Relaxed surfaces of CaNb2Se4 (Pbcn)

Miller indices refer to the conventional cell with roughly a = 14.8 Å, b = 7.0 Å, c = 6.1 Å. A slab's termination, or an adsorbate's site, needn't be the most stable one. Unless it was free, the lattice is the bulk crystal's, which may come from another functional.

A (100) slab (4 Ca, 8 Nb and 16 Se atoms), relaxed in r2SCAN:
28
Lattice="6.155 0 0 0 7.0528 0 0 0 29.6856" pbc="T T F"
Ca 1.578 0.903 7.985
Se 5.585 0.875 9.515
Se 2.634 2.751 9.546
Se 5.681 4.404 9.51
Se 2.656 6.107 9.533
Nb 0.561 6.143 11.148
Nb 3.607 0.91 11.171
Nb 0.53 2.656 11.154
Nb 3.666 4.428 11.199
Se 5.705 0.834 12.772
Se 2.626 6.229 12.804
Se 2.552 2.669 12.85
Se 5.67 4.404 12.855
Ca 4.606 2.366 14.818
Ca 1.549 4.687 14.868
Se 0.485 2.649 16.83
Se 3.603 4.384 16.835
Se 3.529 0.824 16.882
Se 0.45 6.219 16.913
Nb 5.594 0.91 18.537
Nb 2.489 2.625 18.487
Nb 5.625 4.397 18.531
Nb 2.548 6.143 18.515
Se 3.521 4.301 20.14
Se 3.499 0.946 20.153
Se 0.474 2.649 20.176
Se 0.57 6.178 20.17
Ca 4.577 6.15 21.701

A (100) slab (4 Ca, 8 Nb and 16 Se atoms), relaxed in r2SCAN with the first 10 atoms held:
28
Lattice="6.155 0 0 0 7.0528 0 0 0 27.6953" pbc="T T F"
Ca 1.539 1.16 12.853
Ca 4.616 5.892 12.853
Se 5.653 0.855 14.843
Se 2.576 6.198 14.843
Se 2.63 2.71 14.898
Se 5.708 4.343 14.898
Nb 3.634 0.913 16.513
Nb 0.556 2.613 16.525
Nb 3.634 4.44 16.525
Nb 0.556 6.139 16.513
Se 3.57 0.871 7.63
Se 0.453 2.659 7.615
Se 3.531 4.393 7.615
Se 0.493 6.182 7.63
Nb 5.622 0.883 9.242
Nb 2.499 2.611 9.228
Nb 5.577 4.442 9.228
Nb 2.544 6.17 9.242
Se 3.601 0.874 10.93
Se 0.427 2.71 10.863
Se 3.504 4.343 10.863
Se 0.524 6.179 10.93
Se 5.71 0.808 18.16
Se 2.575 2.66 18.189
Se 5.653 4.393 18.189
Se 2.633 6.245 18.16
Ca 4.623 2.429 20.102
Ca 1.546 4.623 20.102
